Relaxed structures from a DFT study of OsCp2 adsorbed on hydroxylated α-Al2O3(0001), with 15.3 bridging OH per nm²

They can include metastable forms and reference structures, such as a clean host or a free molecule. Learned potentials proposed many of the starting structures, and made any amorphous part.

The free adsorbate (C10H10Os), relaxed in r2SCAN+rVV10:
21
C10H10Os
Os 0 0 0
C 1.434 -1.607 -0.344
C 1.168 -0.941 -1.583
C 1.575 0.426 -1.448
C 2.092 0.604 -0.124
C 2.005 -0.652 0.558
H 1.247 -2.647 -0.13
H 0.746 -1.392 -2.467
H 1.512 1.184 -2.212
H 2.487 1.521 0.283
H 2.323 -0.847 1.57
C -1.218 1.472 1.053
C -1.305 0.215 1.734
C -1.876 -0.739 0.831
C -2.142 -0.072 -0.408
C -1.735 1.294 -0.271
H -0.839 2.392 1.468
H -1.004 0.023 2.752
H -2.08 -1.775 1.05
H -2.58 -0.517 -1.286
H -1.813 2.058 -1.028

A slab (Al49C10H31O84Os), relaxed in r2SCAN+rVV10 with the first 35 atoms held:
175
Lattice="12.5758 0 0 -6.2879 10.891 0 0 0 28" pbc="T T F"
Al 0.001 0 5
Al 8.085 1.556 5
Al 3.594 3.112 5
Al -0.897 4.668 5
Al 7.187 6.224 5
Al 2.696 7.78 5
Al -1.796 9.335 5
O 11.002 0.59 5.137
O 1.299 1.069 5.137
O 3.871 1.453 5.137
O 6.511 2.146 5.137
O 9.383 2.625 5.137
O -0.621 3.009 5.137
O 2.019 3.702 5.137
O 4.892 4.181 5.137
O 7.464 4.565 5.137
O -2.472 5.258 5.137
O 0.401 5.737 5.137
O 2.972 6.121 5.137
O 5.612 6.814 5.137
O -4.091 7.293 5.137
O -1.519 7.677 5.137
O 1.121 8.369 5.137
O 3.994 8.848 5.137
O 6.565 9.233 5.137
O -3.37 9.925 5.137
O -0.498 10.404 5.137
O 2.074 10.789 5.137
Al 5.391 1.038 6.002
Al 0.899 2.594 6.002
Al 8.984 4.149 6.002
Al 4.492 5.705 6.002
Al 0.001 7.261 6.002
Al -4.49 8.817 6.002
Al 3.594 10.373 6.002
Al 2.695 0.519 6.281
Al 10.78 2.075 6.281
Al 6.288 3.631 6.28
Al 1.797 5.187 6.281
Al -2.694 6.742 6.281
Al 5.39 8.298 6.281
Al 0.899 9.854 6.28
O 4.275 0.065 7.282
O 6.788 0.559 7.277
O 9.597 0.932 7.278
O -0.217 1.621 7.282
O 2.297 2.115 7.278
O 5.105 2.489 7.278
O 7.867 3.177 7.28
O 10.382 3.671 7.279
O 0.614 4.044 7.28
O 3.376 4.733 7.28
O 5.89 5.227 7.277
O 8.7 5.601 7.279
O -1.115 6.288 7.283
O 1.398 6.782 7.279
O 4.207 7.156 7.279
O 6.97 7.845 7.28
O -3.092 8.338 7.279
O -0.284 8.712 7.279
O 2.478 9.4 7.28
O 4.992 9.895 7.279
O -4.774 10.268 7.279
Al 8.085 1.554 8.148
Al 3.593 3.111 8.15
Al 2.695 7.778 8.15
Al -0.898 4.665 8.155
Al 7.188 6.222 8.15
Al -1.795 9.333 8.152
Al -6.287 10.89 8.15
Al 5.385 1.037 8.61
Al 0.893 2.594 8.613
Al 8.98 4.149 8.611
Al 4.488 5.707 8.611
Al -0.003 7.26 8.612
Al -4.493 8.817 8.612
Al 3.591 10.374 8.611
O 8.358 0.119 9.46
O 11.182 0.479 9.473
O 1.113 0.963 9.466
O 3.869 1.677 9.466
O 6.688 2.03 9.466
O 9.198 2.518 9.461
O -0.625 3.231 9.469
O 2.202 3.589 9.468
O 4.704 4.077 9.464
O 7.46 4.791 9.46
O -2.291 5.143 9.474
O 0.213 5.631 9.469
O 2.969 6.344 9.463
O 5.795 6.702 9.467
O 8.299 7.189 9.467
O -1.52 7.9 9.466
O 1.302 8.256 9.468
O 3.807 8.742 9.464
O 6.562 9.456 9.461
O -3.186 9.813 9.469
O -0.685 10.3 9.467
Al 2.697 0.517 10.389
Al 10.775 2.072 10.4
Al 6.285 3.631 10.382
Al 1.797 5.185 10.388
Al -2.693 6.74 10.391
Al 5.391 8.297 10.388
Al 0.896 9.853 10.385
Al 12.557 0.017 10.718
Al 8.063 1.574 10.713
Al 3.569 3.131 10.72
Al -0.919 4.686 10.729
Al 7.162 6.245 10.721
Al 2.674 7.797 10.719
Al -1.818 9.355 10.724
O 6.948 0.444 11.623
O 9.594 1.116 11.582
O -0.414 1.541 11.627
O 2.444 1.999 11.61
H 0.341 2.155 11.645
O 5.107 2.664 11.583
O 7.664 3.109 11.591
O -2.041 3.555 11.621
H 8.411 3.73 11.597
O 0.625 4.212 11.57
O 3.171 4.654 11.627
O 6.039 5.112 11.612
H 3.924 5.269 11.646
O 8.702 5.768 11.575
O -1.321 6.209 11.632
O 1.55 6.67 11.612
O 4.214 7.324 11.567
O 6.761 7.765 11.626
O -2.941 8.222 11.614
O -0.276 8.885 11.575
O 2.282 9.33 11.613
O 5.136 9.781 11.599
H 3.033 9.949 11.592
O -4.768 10.431 11.566
O -2.22 10.876 11.631
H 4.819 0.602 11.662
H -0.567 6.824 11.656
H 7.509 8.385 11.652
H 7.38 0.159 12.434
H 2.838 1.715 12.438
H -1.661 3.245 12.448
H 6.439 4.834 12.44
H 1.946 6.383 12.438
H -2.542 7.938 12.439
H 9.668 1.372 12.509
H 5.228 3.002 12.471
H 0.792 4.463 12.478
H 8.848 6.056 12.476
H 4.395 7.561 12.477
H -0.124 9.177 12.474
H 5.487 9.509 12.451
H -4.597 10.668 12.477
H 11.437 0.723 13.626
H 6.975 1.978 13.687
H 9.033 3.689 13.712
H 3.062 9.887 13.693
C 10.937 0.361 14.516
C 3.543 10.337 14.55
C 7.487 2.317 14.574
C 8.59 3.233 14.584
Os 9.226 1.336 15.49
C 11.275 0.69 15.868
C 7.186 1.975 15.931
C 8.969 3.455 15.946
C 3.204 10.105 15.921
H -0.507 1.351 16.18
H 6.402 1.311 16.259
H 9.762 4.102 16.288
H 2.418 9.457 16.278
C 4.097 10.871 16.737
C 8.1 2.68 16.78
H 10.388 0.015 17.815
H 8.13 2.639 17.857

A slab (Al49C10H31O84Os), relaxed in r2SCAN+rVV10 with the first 35 atoms held:
175
Lattice="12.5758 0 0 -6.2879 10.891 0 0 0 28" pbc="T T F"
Al 0.001 0 5
Al 8.085 1.556 5
Al 3.594 3.112 5
Al -0.897 4.668 5
Al 7.187 6.224 5
Al 2.696 7.78 5
Al -1.796 9.335 5
O 11.002 0.59 5.137
O 1.299 1.069 5.137
O 3.871 1.453 5.137
O 6.511 2.146 5.137
O 9.383 2.625 5.137
O -0.621 3.009 5.137
O 2.019 3.702 5.137
O 4.892 4.181 5.137
O 7.464 4.565 5.137
O -2.472 5.258 5.137
O 0.401 5.737 5.137
O 2.972 6.121 5.137
O 5.612 6.814 5.137
O -4.091 7.293 5.137
O -1.519 7.677 5.137
O 1.121 8.369 5.137
O 3.994 8.848 5.137
O 6.565 9.233 5.137
O -3.37 9.925 5.137
O -0.498 10.404 5.137
O 2.074 10.789 5.137
Al 5.391 1.038 6.002
Al 0.899 2.594 6.002
Al 8.984 4.149 6.002
Al 4.492 5.705 6.002
Al 0.001 7.261 6.002
Al -4.49 8.817 6.002
Al 3.594 10.373 6.002
Al 2.695 0.519 6.28
Al 10.78 2.075 6.281
Al 6.289 3.631 6.281
Al 1.797 5.187 6.281
Al -2.694 6.742 6.28
Al 5.39 8.299 6.281
Al 0.899 9.854 6.281
O 4.274 0.066 7.28
O 6.789 0.56 7.279
O 9.597 0.933 7.28
O -0.217 1.622 7.28
O 2.297 2.115 7.277
O 5.107 2.489 7.279
O 7.868 3.177 7.283
O 10.381 3.67 7.278
O 0.614 4.045 7.278
O 3.377 4.733 7.28
O 5.891 5.227 7.279
O 8.699 5.6 7.279
O -1.115 6.289 7.28
O 1.399 6.783 7.278
O 4.208 7.156 7.278
O 6.97 7.845 7.281
O -3.093 8.338 7.277
O -0.284 8.712 7.278
O 2.478 9.4 7.281
O 4.992 9.894 7.278
O -4.776 10.268 7.278
Al 0 -0.001 8.15
Al -0.898 4.667 8.15
Al 2.696 7.778 8.149
Al -1.796 9.333 8.148
Al 8.085 1.554 8.155
Al 3.595 3.11 8.15
Al 7.188 6.221 8.152
Al 5.388 1.038 8.611
Al 0.896 2.595 8.61
Al 8.98 4.149 8.612
Al 4.49 5.706 8.612
Al -0.001 7.262 8.611
Al -4.496 8.817 8.61
Al 3.589 10.373 8.613
O 8.359 0.12 9.468
O 11.185 0.478 9.468
O 1.111 0.965 9.464
O 3.868 1.68 9.46
O 6.692 2.032 9.474
O 9.196 2.52 9.469
O -0.623 3.232 9.463
O 2.203 3.59 9.466
O 4.707 4.077 9.467
O 7.463 4.788 9.466
O -2.29 5.145 9.468
O 0.214 5.631 9.464
O 2.97 6.344 9.461
O 5.797 6.701 9.469
O 8.298 7.189 9.467
O -1.523 7.899 9.461
O 1.302 8.258 9.472
O 3.808 8.742 9.465
O 6.564 9.456 9.466
O -3.192 9.81 9.466
O -0.683 10.297 9.462
Al 2.693 0.519 10.382
Al 10.781 2.074 10.388
Al 6.29 3.629 10.391
Al 1.799 5.186 10.388
Al -2.696 6.742 10.385
Al 5.392 8.296 10.389
Al 0.895 9.852 10.399
Al 12.553 0.019 10.72
Al 8.064 1.575 10.729
Al 3.57 3.133 10.721
Al -0.918 4.686 10.72
Al 7.165 6.244 10.723
Al 2.677 7.797 10.717
Al -1.817 9.353 10.714
O 6.942 0.443 11.62
H 4.819 0.617 11.6
O 9.608 1.1 11.569
O -0.421 1.542 11.627
O 2.446 2 11.611
H 0.332 2.156 11.646
O 5.109 2.658 11.577
O 7.663 3.098 11.631
O -2.043 3.558 11.612
O 0.622 4.213 11.567
O 3.168 4.654 11.626
O 6.042 5.11 11.614
O 8.708 5.773 11.575
O -1.31 6.218 11.614
O 1.545 6.671 11.599
H -0.56 6.839 11.594
O 4.215 7.32 11.565
O 6.764 7.765 11.63
O -2.931 8.223 11.625
O -0.285 8.896 11.583
O 2.283 9.322 11.623
O 5.14 9.778 11.609
H 3.038 9.937 11.64
O -4.773 10.442 11.582
O -2.217 10.888 11.593
H 8.416 3.712 11.655
H 3.917 5.273 11.652
H 7.514 8.382 11.662
H 7.321 0.135 12.448
H 2.846 1.722 12.439
H -1.646 3.271 12.438
H 6.443 4.827 12.439
H -2.495 7.933 12.432
H 5.533 9.494 12.438
H 9.774 1.351 12.477
H 5.253 2.952 12.476
H 0.803 4.449 12.477
H 8.86 6.066 12.473
H 1.897 6.399 12.45
H 4.386 7.556 12.476
H -0.21 9.152 12.509
H -4.648 10.776 12.471
H 1.599 8.541 13.598
H 5.458 0.596 13.734
H -0.461 6.783 13.705
H -2.861 9.745 13.702
C 1.119 8.175 14.497
C 5.026 0.127 14.604
C 0.029 7.242 14.552
C -2.35 10.084 14.59
Os -0.593 9.125 15.496
C 1.473 8.514 15.842
C -0.284 7.009 15.929
C -2.642 9.726 15.945
C 5.404 0.345 15.968
H 2.262 9.188 16.139
H 6.187 1.001 16.314
H -1.053 6.35 16.302
H -3.415 9.047 16.269
C 0.609 7.793 16.728
C -1.739 10.44 16.797
H 0.63 7.831 17.805
H -1.709 10.389 17.874

A slab (Al49C10H31O84Os), relaxed in r2SCAN+rVV10 with the first 35 atoms held:
175
Lattice="12.5758 0 0 -6.2879 10.891 0 0 0 28" pbc="T T F"
Al 0.001 0 5
Al 8.085 1.556 5
Al 3.594 3.112 5
Al -0.897 4.668 5
Al 7.187 6.224 5
Al 2.696 7.78 5
Al -1.796 9.335 5
O 11.002 0.59 5.137
O 1.299 1.069 5.137
O 3.871 1.453 5.137
O 6.511 2.146 5.137
O 9.383 2.625 5.137
O -0.621 3.009 5.137
O 2.019 3.702 5.137
O 4.892 4.181 5.137
O 7.464 4.565 5.137
O -2.472 5.258 5.137
O 0.401 5.737 5.137
O 2.972 6.121 5.137
O 5.612 6.814 5.137
O -4.091 7.293 5.137
O -1.519 7.677 5.137
O 1.121 8.369 5.137
O 3.994 8.848 5.137
O 6.565 9.233 5.137
O -3.37 9.925 5.137
O -0.498 10.404 5.137
O 2.074 10.789 5.137
Al 5.391 1.038 6.002
Al 0.899 2.594 6.002
Al 8.984 4.149 6.002
Al 4.492 5.705 6.002
Al 0.001 7.261 6.002
Al -4.49 8.817 6.002
Al 3.594 10.373 6.002
Al 2.694 0.521 6.282
Al 10.781 2.074 6.282
Al 6.289 3.63 6.28
Al 1.797 5.187 6.282
Al -2.694 6.742 6.28
Al 5.39 8.299 6.281
Al 0.899 9.854 6.28
O 4.274 0.067 7.28
O 6.79 0.559 7.275
O 9.601 0.932 7.278
O -0.216 1.623 7.281
O 2.297 2.117 7.278
O 5.107 2.49 7.278
O 7.87 3.175 7.281
O 10.382 3.672 7.279
O 0.614 4.047 7.279
O 3.378 4.734 7.282
O 5.891 5.225 7.276
O 8.699 5.6 7.279
O -1.116 6.291 7.284
O 1.398 6.782 7.279
O 4.208 7.155 7.279
O 6.97 7.843 7.279
O -3.093 8.339 7.28
O -0.286 8.711 7.28
O 2.479 9.4 7.279
O 4.995 9.894 7.279
O -4.775 10.267 7.28
Al 8.089 1.55 8.149
Al 7.185 6.221 8.144
Al 2.696 7.778 8.149
Al -1.798 9.338 8.146
Al 0.002 0.003 8.161
Al 3.593 3.111 8.156
Al -0.896 4.666 8.154
Al 5.388 1.043 8.608
Al 0.897 2.598 8.617
Al 8.983 4.143 8.61
Al 4.485 5.702 8.611
Al -0.005 7.263 8.612
Al -4.494 8.821 8.608
Al 3.6 10.372 8.612
O 8.364 0.117 9.459
O 11.194 0.468 9.473
O 1.111 0.965 9.464
O 3.872 1.686 9.458
O 6.699 2.028 9.465
O 9.204 2.515 9.467
O -0.623 3.238 9.466
O 2.204 3.599 9.468
O 4.708 4.077 9.469
O 7.459 4.778 9.46
O -2.293 5.147 9.468
O 0.208 5.638 9.471
O 2.971 6.346 9.467
O 5.789 6.691 9.469
O 8.294 7.185 9.464
O -1.529 7.907 9.473
O 1.302 8.257 9.465
O 3.811 8.74 9.465
O 6.569 9.444 9.469
O -3.19 9.82 9.473
O -0.678 10.299 9.455
Al 2.699 0.553 10.396
Al 10.795 2.065 10.391
Al 6.289 3.611 10.386
Al 1.793 5.189 10.394
Al -2.704 6.743 10.374
Al 5.393 8.292 10.396
Al 0.901 9.852 10.379
Al 8.073 1.57 10.719
Al 3.577 3.146 10.736
Al -0.929 4.697 10.73
Al 7.15 6.201 10.706
Al 2.678 7.796 10.716
Al -1.806 9.378 10.707
Al -6.277 10.889 10.742
O 4.089 0.004 11.605
O 6.943 0.44 11.604
H 4.833 0.628 11.64
O 9.611 1.091 11.568
O -0.414 1.536 11.618
O 2.43 2.036 11.581
O 5.118 2.646 11.564
O 7.67 3.089 11.625
O -2.048 3.556 11.612
H 8.433 3.692 11.644
O 0.611 4.233 11.575
O 3.169 4.668 11.633
O 6.041 5.085 11.62
O 8.705 5.782 11.558
O -1.346 6.237 11.623
O 1.546 6.68 11.611
H -0.588 6.846 11.65
O 4.209 7.342 11.6
O 6.762 7.718 11.613
H 7.591 8.209 11.596
O -2.995 8.286 11.622
O -0.285 8.88 11.571
O 2.282 9.331 11.607
O 5.175 9.762 11.618
H 3.023 9.962 11.581
O -4.734 10.562 11.636
H 0.353 2.135 11.651
H 3.914 5.291 11.668
H -4.302 9.743 11.89
H 7.327 0.172 12.442
H 2.66 1.673 12.438
H -1.667 3.272 12.447
H 6.454 4.783 12.433
H 1.939 6.397 12.44
H -2.608 7.983 12.449
H 9.761 1.318 12.486
H 5.283 2.877 12.477
H 0.79 4.465 12.485
H 8.874 5.972 12.48
H 4.319 7.703 12.485
H -0.133 9.171 12.47
H 5.506 9.513 12.49
H 3.189 9.655 13.626
H 11.566 0.498 13.718
H 5.779 6.785 13.683
H -4.832 8.601 13.884
C 3.673 10.025 14.517
C 11.061 0.057 14.568
C 6.125 7.227 14.604
C 7.19 8.182 14.709
Os 5.368 9.071 15.534
C 11.364 0.3 15.946
C 5.662 6.94 15.928
C 3.304 9.703 15.863
C 7.388 8.478 16.095
H 4.872 6.254 16.189
H 2.506 9.04 16.159
H -0.436 0.951 16.317
H -4.455 9.158 16.499
C 4.169 10.424 16.746
C 6.443 7.71 16.849
H 4.142 10.395 17.824
H 6.34 7.71 17.923
